Relaxed structures from a DFT study of randomly placed F atoms on Rh sites in RhAl (Pm-3m); 2.8 per 100 lattice sites, or 6% of the Rh sites

They can include metastable forms, forms that only their symmetry keeps from distorting, and reference structures, such as a clean host or a free molecule. Many lattices were held, and may come from another functional. Learned potentials proposed many of the starting structures, and made any amorphous part.

A periodic cell (106 Al, 6 F and 100 Rh atoms), relaxed in PBEsol with the lattice free:
212
Lattice="-0.0152 -11.8862 5.9435 2.9948 -5.9545 -11.9177 14.8706 2.9806 2.9517" pbc="T T T"
Al 4.453 -7.496 -10.41
Al 10.414 -4.473 -10.403
F 8.197 -5.888 -9.195
Rh 6.023 -8.926 -8.989
Rh 11.957 -5.939 -8.966
Rh 5.756 -5.993 -8.9
Rh 2.931 -5.894 -8.915
Al 7.434 -10.403 -7.461
Al 4.369 -10.284 -7.535
Al 10.359 -7.362 -7.517
Al 13.414 -7.405 -7.455
Al 7.473 -4.475 -7.463
Al 10.364 -4.492 -7.511
Al 13.405 -4.46 -7.478
Al 4.506 -13.374 -7.426
Al 4.463 -7.571 -7.417
Al 7.362 -7.55 -7.35
Al 16.434 -4.5 -7.422
Al 4.481 -4.435 -7.44
F 5.861 -11.267 -6.758
F 17.279 -5.967 -6.351
Rh 14.896 -2.95 -6.124
Rh 3 -14.861 -5.969
Rh 5.962 -14.887 -5.969
Rh 2.938 -11.878 -5.95
Rh 8.97 -11.872 -5.975
Rh 11.949 -11.891 -5.986
Rh 8.992 -8.915 -5.989
Rh 11.948 -8.909 -5.984
Rh 14.928 -8.884 -5.983
Rh 3.073 -5.962 -5.974
Rh 6.013 -5.931 -5.977
Rh 11.827 -5.934 -5.992
Rh 3.005 -2.973 -5.967
Rh 8.935 -2.973 -5.987
Rh 11.924 -2.973 -5.969
Rh 5.972 -2.934 -5.957
Rh 2.887 -8.916 -5.91
Rh 8.916 -5.949 -5.931
Rh 14.712 -5.897 -5.885
F 5.988 -9.581 -5.383
Al 7.386 -13.292 -4.552
Al 1.471 -4.531 -4.556
Al 4.465 -16.353 -4.479
Al 10.415 -13.367 -4.507
Al 13.4 -13.397 -4.51
Al 4.539 -13.295 -4.544
Al 4.475 -10.372 -4.503
Al 7.441 -10.389 -4.493
Al 10.432 -10.389 -4.5
Al 13.404 -10.402 -4.508
Al 16.379 -10.406 -4.498
Al 4.504 -7.471 -4.515
Al 7.422 -7.446 -4.485
Al 10.411 -7.418 -4.483
Al 13.358 -7.436 -4.48
Al 16.368 -7.41 -4.485
Al 4.489 -4.479 -4.496
Al 7.436 -4.468 -4.475
Al 10.392 -4.454 -4.482
Al 10.438 -1.499 -4.503
Al 13.449 -1.517 -4.476
Al 16.374 -1.482 -4.483
Al 7.464 -16.361 -4.448
Al 13.401 -4.389 -4.417
Al 16.314 -4.395 -4.422
F 14.86 -3.411 -3.416
Rh 14.888 -14.883 -3.091
Rh 5.979 -14.868 -3.005
Rh 11.893 -14.869 -3.013
Rh 3.005 -14.798 -3.012
Rh 8.928 -14.776 -3.012
Rh 2.988 -11.867 -2.992
Rh 5.952 -11.859 -2.997
Rh 11.907 -11.891 -3.019
Rh 14.887 -11.919 -3.025
Rh 8.929 -11.84 -3.008
Rh 14.832 -8.989 -3.005
Rh 2.989 -8.907 -2.954
Rh 8.912 -8.893 -3.006
Rh 11.879 -8.918 -2.997
Rh 5.95 -5.991 -2.985
Rh 2.978 -5.95 -3.022
Rh 11.893 -5.925 -2.99
Rh 2.987 -2.978 -3.024
Rh 5.933 -3.044 -2.998
Rh 11.823 -2.963 -2.984
Rh 8.87 -2.948 -3.002
Rh 14.828 -6.089 -2.947
Rh 8.919 -5.933 -2.946
Rh 5.949 -8.882 -2.817
Al 7.405 -1.45 -1.573
Al 13.463 -1.55 -1.59
Al 4.482 -13.363 -1.509
Al 10.414 -13.367 -1.519
Al 13.391 -13.384 -1.549
Al 16.386 -13.364 -1.543
Al 7.433 -13.35 -1.524
Al 1.507 -10.392 -1.494
Al 4.467 -10.398 -1.476
Al 7.442 -10.393 -1.49
Al 10.404 -10.398 -1.518
Al 13.39 -10.419 -1.522
Al 16.368 -10.396 -1.533
Al 1.498 -7.431 -1.487
Al 4.457 -7.426 -1.474
Al 7.443 -7.424 -1.464
Al 10.404 -7.419 -1.505
Al 13.366 -7.447 -1.502
Al 16.35 -7.439 -1.498
Al 1.512 -4.466 -1.533
Al 4.467 -4.465 -1.515
Al 7.424 -4.451 -1.5
Al 10.393 -4.441 -1.505
Al 13.409 -4.43 -1.529
Al 16.329 -4.426 -1.531
Al 1.506 -1.499 -1.52
Al 4.453 -1.496 -1.53
Al 10.412 -1.474 -1.507
Rh 2.984 -5.946 -0.074
Rh 14.886 -0.026 -0.12
Rh 2.993 -11.889 0
Rh 5.958 -11.87 -0.025
Rh 8.928 -11.882 -0.025
Rh 11.909 -11.885 -0.044
Rh 14.885 -11.888 -0.049
Rh 2.983 -8.931 0.022
Rh 8.933 -8.909 -0.008
Rh 11.902 -8.914 -0.026
Rh 14.876 -8.913 -0.026
Rh 5.959 -5.926 -0.003
Rh 8.924 -5.929 0.013
Rh 11.892 -5.931 -0.012
Rh 14.869 -5.935 -0.019
Rh 2.986 -2.987 -0.04
Rh 8.925 -2.958 -0.014
Rh 11.912 -2.961 -0.026
Rh 14.878 -2.98 0.008
Rh 5.961 -2.923 -0.016
Rh 0.017 -0.023 0.015
Rh 3.019 -0.034 0.024
Rh 5.953 0.006 0.04
Rh 8.889 0.006 -0.037
Rh 11.908 -0.009 -0.036
Rh 5.957 -8.918 0.084
Al 16.386 -10.383 1.443
Al 13.402 1.465 1.442
Al 1.489 -13.378 1.458
Al 4.516 -13.327 1.522
Al 7.402 -13.335 1.485
Al 1.492 -10.408 1.492
Al 7.413 -10.433 1.512
Al 10.444 -10.401 1.455
Al 13.407 -10.399 1.451
Al 1.481 -7.453 1.477
Al 4.471 -7.436 1.474
Al 7.434 -7.416 1.504
Al 10.412 -7.42 1.473
Al 13.389 -7.412 1.457
Al 1.476 -4.418 1.505
Al 4.479 -4.441 1.461
Al 7.435 -4.438 1.487
Al 10.419 -4.426 1.476
Al 13.395 -4.434 1.479
Al 4.507 -1.468 1.538
Al 7.432 -1.456 1.515
Al 10.429 -1.467 1.469
Al 13.407 -1.477 1.457
Al 10.427 1.472 1.457
Al 4.521 -10.454 1.562
Rh 2.982 -5.99 2.788
Rh 14.929 0.006 2.816
Rh 9.066 -11.877 2.904
Rh 11.979 -11.899 2.935
Rh 14.907 -11.846 2.898
Rh 11.906 -8.908 2.936
Rh 14.882 -8.871 2.937
Rh 14.872 -5.924 2.949
Rh 2.931 -11.892 2.967
Rh 2.977 -8.922 2.988
Rh 5.943 -8.861 2.998
Rh 8.921 -8.92 2.957
Rh 0.039 -6.014 3.015
Rh 5.934 -5.931 2.983
Rh 8.934 -5.929 2.969
Rh 11.904 -5.929 2.959
Rh 5.987 -2.999 2.974
Rh 11.912 -2.954 2.964
Rh 8.937 -2.944 2.972
Rh 14.884 -2.944 2.996
Rh 11.962 -0.001 2.99
F 6.341 -11.902 3.484
Al 4.444 -10.414 4.446
Al 7.401 -10.418 4.393
Al 10.42 -10.412 4.43
Al 13.398 -10.406 4.408
Al 10.409 -7.43 4.439
Al 13.388 -7.424 4.436
Al 1.487 -10.428 4.477
Al 4.449 -7.414 4.486
Al 7.43 -7.417 4.461
Al 7.455 -4.447 4.454
Al 10.431 -4.43 4.455
Al 13.404 -4.442 4.462
Al 13.46 -1.435 4.504
Rh 5.936 -8.935 5.95
Rh 8.915 -8.916 5.925
Rh 11.89 -8.922 5.889
Rh 14.842 -8.939 5.915
Rh 14.875 -5.992 5.931
Rh 11.908 -5.939 5.926
Al 13.389 -7.441 7.412

A periodic cell (106 Al, 6 F and 100 Rh atoms), relaxed in PBEsol with the lattice free:
212
Lattice="-2.9735 11.9179 5.9503 2.9875 -5.9652 11.9199 14.8263 2.9605 0.017" pbc="T T T"
Al 1.479 1.475 1.495
Al 4.433 1.458 1.507
Al 7.381 1.478 1.485
Al 10.397 1.457 1.501
Al 10.386 4.465 1.508
Al 13.351 4.468 1.507
Al 7.356 4.498 1.56
Rh 5.868 -0.057 2.978
Rh 2.938 -0.034 2.977
Rh 0.015 2.935 2.981
Rh 2.969 2.946 3.024
Rh 5.933 2.908 3.029
Rh 14.807 2.894 2.986
Rh 8.9 2.951 2.983
Rh 11.869 3.025 2.971
Rh 2.951 5.802 2.987
Rh 8.942 5.942 2.998
Rh 11.912 6.016 2.992
F 5.448 6.369 2.994
Al 10.434 1.422 4.41
Al 13.318 1.403 4.447
Al 7.376 4.498 4.422
Al 4.528 7.382 4.436
Al 7.415 7.41 4.449
Al 13.399 7.503 4.434
Al 1.493 -1.519 4.477
Al 4.459 -1.523 4.464
Al 4.442 1.448 4.476
Al 1.473 1.451 4.459
Al 7.417 1.452 4.476
Al 1.442 4.446 4.468
Al 4.496 4.433 4.475
Al 13.347 4.435 4.464
Al 10.404 4.451 4.456
Al 1.443 7.371 4.455
Al 10.39 7.442 4.476
Al -1.577 7.5 4.546
Al 7.408 10.445 4.459
Al 10.373 10.45 4.502
F 12.296 11.926 5.568
Rh 2.967 -0.025 5.946
Rh 8.939 -0.023 5.912
Rh 11.87 2.911 5.944
Rh -0.005 2.971 5.944
Rh 8.908 2.961 5.944
Rh 2.98 5.928 5.92
Rh 3.036 8.892 5.932
Rh 5.972 8.901 5.919
Rh 2.945 11.91 5.932
Rh 5.898 11.909 5.95
Rh 8.846 11.917 5.906
Rh 5.938 -0.033 5.976
Rh 14.842 -0.032 6.016
Rh 14.825 2.942 5.97
Rh 2.964 2.954 5.977
Rh 5.943 2.959 5.971
Rh -0.016 5.949 6.034
Rh 5.959 5.923 6.032
Rh 8.903 5.937 5.953
Rh 11.87 5.89 5.963
Rh 11.865 8.849 5.979
Rh 0.137 8.887 5.979
Rh 8.922 8.943 5.969
Rh -0.033 11.88 5.951
Rh 11.899 -0.048 6.128
Al 7.444 -1.506 7.436
Al 1.482 1.476 7.434
Al 4.444 1.504 7.435
Al 7.432 1.489 7.431
Al 10.39 4.433 7.435
Al 13.341 4.43 7.443
Al 1.486 4.464 7.446
Al 4.482 7.426 7.438
Al 10.385 7.413 7.445
Al -1.535 10.372 7.415
Al 1.492 10.404 7.424
Al 4.438 10.395 7.403
Al 7.455 10.451 7.446
Al 10.383 10.512 7.448
Al 10.32 -1.557 7.515
Al 1.486 -1.506 7.451
Al 4.481 -1.518 7.47
Al 10.38 1.461 7.452
Al 13.344 1.454 7.489
Al 7.434 4.45 7.456
Al 4.456 4.465 7.457
Al 1.515 7.413 7.451
Al 7.437 7.432 7.45
Al 13.337 7.418 7.465
Al 13.316 10.419 7.466
Al 10.372 13.28 7.451
Rh 2.963 -2.974 8.945
F 6.518 -2.308 8.923
Rh 2.971 -0.005 8.891
Rh 8.868 0.011 8.893
Rh 5.884 0.178 8.944
Rh 5.941 3.041 8.949
Rh 8.909 2.972 8.947
Rh 11.868 2.956 8.947
Rh 2.981 5.94 8.939
Rh 8.911 5.902 8.941
Rh 11.867 5.931 8.945
Rh 14.829 5.928 8.921
Rh 0.031 8.918 8.929
Rh 2.989 8.902 8.894
Rh 8.921 8.858 8.929
Rh 11.857 8.923 8.944
Rh 5.966 8.951 8.885
Rh 5.782 11.905 8.875
Rh 11.849 -0.028 9.031
Rh 14.817 -0.021 8.984
Rh 2.969 2.981 8.95
Rh 14.827 2.951 8.951
Rh 0.013 5.946 8.984
Rh 5.945 5.967 8.989
Rh 11.907 11.869 9.005
F 8.451 11.912 9.366
Al 4.527 -4.415 10.4
Al 10.309 -1.572 10.376
Al 1.494 -1.488 10.422
Al 4.48 -1.503 10.413
Al 7.422 -1.516 10.42
Al 1.494 1.483 10.409
Al 4.446 1.502 10.444
Al 7.427 1.474 10.438
Al 10.376 1.456 10.436
Al 10.381 4.443 10.442
Al 13.349 4.44 10.434
Al 1.496 4.466 10.439
Al 1.501 7.443 10.428
Al 4.476 7.448 10.416
Al 7.428 7.443 10.424
Al 10.377 7.435 10.431
Al 13.347 7.443 10.432
Al 4.449 10.408 10.396
Al 10.355 10.436 10.407
Al 7.474 10.453 10.36
Al 13.356 -1.513 10.478
Al 16.336 -1.499 10.463
Al 13.339 1.457 10.465
Al 4.464 4.468 10.464
Al 7.425 4.454 10.456
Al 13.361 10.404 10.458
Rh 2.98 -5.883 11.926
Rh 11.859 -2.984 11.934
Rh 14.854 -3.009 11.946
Rh 2.99 -2.927 11.921
Rh 2.965 0.007 11.853
Rh 5.944 -0.042 11.948
Rh 8.918 -0.046 11.853
Rh 14.85 -0.009 11.948
Rh 5.946 2.947 11.927
Rh 8.913 2.937 11.939
Rh 11.867 2.959 11.927
Rh 14.838 2.954 11.933
Rh 8.905 5.947 11.922
Rh 11.867 5.948 11.906
Rh 14.829 5.941 11.855
Rh 0.021 5.972 11.941
Rh 2.98 5.959 11.929
Rh 0.023 8.924 11.929
Rh 2.988 8.918 11.87
Rh 5.941 8.939 11.858
Rh 8.894 8.939 11.913
Rh 11.867 8.923 11.928
Rh 5.962 -3.013 11.963
Rh 8.905 -2.995 11.982
Rh 11.861 -0.024 11.966
Rh 2.973 2.963 11.95
Rh 5.948 5.957 11.957
Al 4.44 -1.517 13.425
Al 7.471 -1.533 13.443
Al 4.423 1.41 13.423
Al 7.487 1.403 13.43
Al 1.484 1.464 13.407
Al 13.365 1.479 13.437
Al 4.462 4.422 13.426
Al 7.43 4.425 13.408
Al 13.336 4.445 13.401
Al 1.486 4.485 13.403
Al 10.394 4.482 13.41
Al 4.474 7.447 13.429
Al 13.355 7.449 13.402
Al 7.395 7.476 13.434
Al 10.387 7.452 13.413
Al 13.358 10.407 13.44
Al 10.369 1.425 13.455
Al 16.392 1.545 13.482
Al 1.575 7.506 13.484
Al 10.389 10.398 13.451
Rh 14.801 5.943 14.767
F 3.391 0.596 14.906
Rh 5.942 2.794 14.891
Rh 11.845 2.957 14.904
Rh 14.805 3.012 14.926
Rh 2.894 3.082 14.934
Rh 8.945 3.1 14.885
Rh 5.983 5.748 14.903
Rh 0.031 5.962 14.916
Rh 3.003 5.968 14.907
Rh 8.897 6.021 14.893
Rh 11.875 5.957 14.871
F 5.311 8.327 14.908
Rh 8.917 8.943 14.905
Rh 11.896 8.925 14.92
Al 1.427 4.44 16.445
Al 4.477 4.41 16.389
Al 7.447 4.424 16.389
Al 4.458 7.433 16.384
Al 10.378 7.449 16.39
Al 13.386 7.404 16.431
Al 7.396 7.46 16.371

A periodic cell (106 Al, 6 F and 100 Rh atoms), relaxed in PBEsol with the lattice free:
212
Lattice="0.0048 -5.9546 11.9283 -8.9046 8.9258 5.9575 -11.8814 -8.9296 -2.9856" pbc="T T T"
Al -13.356 -7.448 -1.497
Al -10.341 -7.416 -1.517
Rh -11.865 -8.923 -0.001
Rh -11.834 -5.954 -0.02
Rh -14.825 -5.949 0.007
Rh -8.888 -2.986 0.042
Rh -5.937 -2.978 0.006
Rh -8.859 -5.947 0.147
Al -13.331 -7.42 1.489
Al -10.387 -7.438 1.521
Al -16.306 -4.459 1.495
Al -13.336 -4.457 1.491
Al -10.378 -4.477 1.517
Al -4.448 -4.456 1.497
Al -13.347 -1.485 1.485
Al -10.373 -1.496 1.485
Al -7.416 -1.502 1.516
Al -4.453 -1.478 1.463
Al -1.454 -1.47 1.455
Al -4.44 1.479 1.494
Al -7.41 -4.456 1.551
Rh -2.961 -2.92 2.817
Rh -8.895 -8.944 2.935
Rh -17.813 -2.995 2.948
Rh -11.853 -2.962 2.914
Rh -11.873 -8.946 3.004
Rh -14.823 -5.915 2.983
Rh -11.858 -5.94 3.011
Rh -5.92 -5.941 3.015
Rh -8.906 -2.972 3.019
Rh -5.907 -2.967 3.013
Rh -14.823 -2.944 3
Rh -17.813 -0.048 2.98
Rh -14.861 0.02 2.969
Rh -11.874 -0.008 2.991
Rh -8.906 -0.008 2.996
Rh -5.923 -0.012 2.989
Rh -2.949 0.004 2.954
Rh -5.923 2.943 2.973
Rh -8.88 2.967 2.979
Rh -8.892 -5.965 3.084
Al -13.462 -10.495 4.428
Al -10.381 -10.466 4.424
Al -16.335 -4.426 4.445
Al -16.354 1.529 4.449
Al -13.382 -7.473 4.481
Al -10.316 -7.51 4.511
Al -7.431 -7.462 4.54
Al -13.285 -4.381 4.501
Al -10.416 -4.441 4.538
Al -7.402 -4.432 4.505
Al -4.401 -4.422 4.534
Al -19.302 -1.496 4.459
Al -16.35 -1.465 4.452
Al -13.343 -1.484 4.501
Al -10.463 -1.538 4.535
Al -7.414 -1.482 4.492
Al -4.386 -1.506 4.513
Al -1.494 -1.509 4.506
Al -13.364 1.499 4.472
Al -10.387 1.489 4.478
Al -7.405 1.468 4.483
Al -4.424 1.497 4.467
Al -13.36 4.462 4.462
Al -10.375 4.464 4.456
Al -7.401 4.452 4.461
F -2.978 -3.396 5.474
Rh -11.821 -11.97 5.949
Rh -11.963 -9.113 5.915
Rh -14.8 -5.746 5.903
Rh -17.881 -2.978 5.94
Rh -17.811 0.02 5.937
Rh -2.943 0.055 5.909
Rh -5.926 2.964 5.931
Rh -11.868 5.957 5.879
Rh -8.888 5.954 5.935
F -9.516 -8.594 5.96
Rh -11.813 -6.211 5.968
Rh -5.912 -5.943 5.98
Rh -8.858 -5.814 6.004
F -12.289 -3.484 5.97
Rh -5.958 -2.952 5.987
Rh -14.978 -2.852 5.959
Rh -8.912 -2.905 5.978
Rh -14.841 0.039 5.964
Rh -8.915 0.017 5.963
Rh -5.9 -0.009 5.969
Rh -11.882 0.052 5.966
Rh -14.842 2.991 5.973
Rh -11.872 3.007 5.971
Rh -8.902 2.979 5.956
F -14.812 -8.403 6.353
Al -13.419 -10.443 7.408
Al -16.263 -7.499 7.361
Al -13.375 -7.503 7.414
Al -10.298 -7.5 7.437
Al -7.443 -7.458 7.427
Al -16.318 -4.464 7.42
Al -1.501 -4.454 7.436
Al -13.304 -4.425 7.415
Al -10.425 -4.435 7.421
Al -4.405 -4.44 7.431
Al -19.293 -1.495 7.443
Al -13.341 -1.504 7.422
Al -10.471 -1.537 7.407
Al -7.427 1.48 7.443
Al -10.385 4.477 7.44
Al -7.42 4.461 7.439
Al -10.313 -10.456 7.469
Al -4.464 -7.478 7.461
Al -7.401 -4.428 7.468
Al -16.341 -1.471 7.455
Al -7.427 -1.475 7.454
Al -4.325 -1.48 7.458
Al -16.311 1.494 7.488
Al -13.362 1.508 7.469
Al -10.405 1.501 7.464
Al -4.398 1.465 7.45
Rh -17.791 -6.03 8.773
Rh -12.043 -11.935 8.892
Rh -11.84 -8.976 8.874
Rh -5.959 -8.942 8.947
Rh -14.834 -5.997 8.906
Rh -11.867 -5.958 8.92
Rh -5.946 -5.954 8.945
Rh -3.005 -5.997 8.936
Rh -8.9 -5.914 8.946
Rh -20.712 -3.007 8.925
Rh -17.75 -3.013 8.937
Rh -14.808 -2.986 8.928
Rh -8.909 -2.959 8.942
Rh -5.905 -2.963 8.935
Rh -11.898 -0.012 8.938
Rh -8.959 -0.007 8.929
Rh -5.982 -0.017 8.918
Rh -8.91 2.982 8.94
Rh -5.908 2.951 8.855
Rh -8.934 5.951 8.947
Rh -8.872 -8.864 9.024
Rh -11.862 -2.978 9.015
Rh -2.962 -3.045 8.986
Rh -14.846 0.003 8.962
Rh -11.868 3.005 8.979
Rh -14.825 -8.983 9.067
F -9.585 -11.891 9.334
Al -7.453 -10.462 10.418
Al -13.338 -10.43 10.444
Al -10.329 -10.43 10.418
Al -13.332 -7.451 10.417
Al -4.461 -7.454 10.416
Al -16.332 -7.432 10.447
Al -10.384 -7.438 10.42
Al -7.413 -7.425 10.449
Al -19.262 -4.547 10.406
Al -16.315 -4.539 10.418
Al -13.355 -4.482 10.433
Al -10.387 -4.476 10.432
Al -7.414 -4.453 10.417
Al -4.457 -4.486 10.434
Al -1.491 -4.507 10.408
Al -10.386 -1.504 10.441
Al -7.413 -1.489 10.417
Al -4.407 -1.469 10.394
Al -13.345 1.466 10.448
Al -10.392 1.466 10.434
Al -7.427 1.462 10.388
Al -7.394 4.445 10.416
Al -16.341 -1.452 10.453
Al -13.37 -1.522 10.452
Al -10.423 4.505 10.492
F -17.79 -5.343 11.478
Rh -11.849 -8.938 11.877
Rh -14.771 -5.964 11.923
Rh -11.821 -5.968 11.928
Rh -8.878 -5.956 11.936
Rh -5.931 -5.957 11.933
Rh -2.958 -5.961 11.911
Rh -14.913 -2.996 11.94
Rh -8.898 -2.99 11.927
Rh -5.946 -2.987 11.916
Rh -3.024 -2.992 11.949
Rh -17.81 -2.887 11.903
Rh -11.843 -0.089 11.919
Rh -14.813 -0.017 11.935
Rh -8.873 -0.018 11.921
Rh -5.898 -0.013 11.899
Rh -8.895 2.955 11.917
Rh -14.834 -8.918 11.981
Rh -11.883 -3.019 11.971
Rh -11.861 2.819 11.966
Al -16.363 -7.382 13.352
Al -19.247 -4.519 13.374
Al -13.36 -4.474 13.423
Al -10.376 -4.482 13.429
Al -7.406 -4.481 13.424
Al -16.424 -1.485 13.445
Al -13.365 -1.519 13.415
Al -10.369 -1.514 13.417
Al -7.393 -1.498 13.402
Al -4.445 -1.504 13.433
Al -10.376 1.444 13.412
Al -7.356 1.502 13.422
Al -16.401 -4.418 13.49
Rh -20.746 -5.954 14.885
Rh -14.809 -2.972 14.921
Rh -11.838 -2.994 14.924
Rh -11.872 -0.035 14.878
Rh -8.878 -0.016 14.894
Rh -5.918 -0.043 14.894
Rh -8.95 2.928 14.885
Al -7.353 1.532 16.321
Al -10.38 1.479 16.372
